Relaxed structures: Fm-3m Pd(100) on Cmcm ZrSi(010)

2 cells of Pd(100) on 1 of ZrSi(010), with [010] along [001]; the film is strained by −3.5% and −3.8% in the plane and +5.1% along its normal. The learned potential PET-MAD placed the film on the substrate, for up to three pairs of terminations. DFT then relaxed up to 6 Å on each side of the interface, with the rest of the substrate held and the rest of the film rigid, and the same atoms of each slab alone.

The interface (Pd12Si6Zr6), relaxed in r2SCAN+rVV10:
24
Lattice="3.7506 0 0 0 3.7628 0 0 0 38.4" pbc="T T F"
Si 0.936 3.761 6.69
Zr 2.811 1.88 7.202
Zr 0.937 3.762 9.387
Si 2.812 1.882 9.989
Si 0.938 1.881 11.55
Zr 2.813 0 12.222
Zr 0.938 1.881 14.299
Si 2.813 0 14.971
Si 0.938 0.001 16.526
Zr 2.813 1.882 17.207
Zr 0.939 0.002 19.268
Si 2.814 1.884 19.947
Pd 2.814 0.003 21.53
Pd 0.939 1.885 21.534
Pd 0.939 0.004 23.633
Pd 2.814 1.885 23.618
Pd 2.814 0.005 25.694
Pd 0.939 1.886 25.69
Pd 0.939 0.004 27.758
Pd 2.814 1.886 27.758
Pd 2.813 0.002 29.799
Pd 0.938 1.884 29.799
Pd 0.937 0.001 31.828
Pd 2.812 1.883 31.828

The strained slab of Fm-3m Pd(100) alone (Pd12), relaxed in r2SCAN+rVV10:
12
Lattice="3.7506 0 0 0 3.7628 0 0 0 24" pbc="T T F"
Pd 2.815 0.008 6.84
Pd 0.94 1.89 6.84
Pd 0.94 0.008 8.886
Pd 2.815 1.89 8.886
Pd 2.815 0.008 10.958
Pd 0.94 1.89 10.958
Pd 0.94 0.008 13.016
Pd 2.815 1.89 13.016
Pd 2.814 0.006 15.057
Pd 0.939 1.888 15.057
Pd 0.938 0.005 17.087
Pd 2.813 1.887 17.087
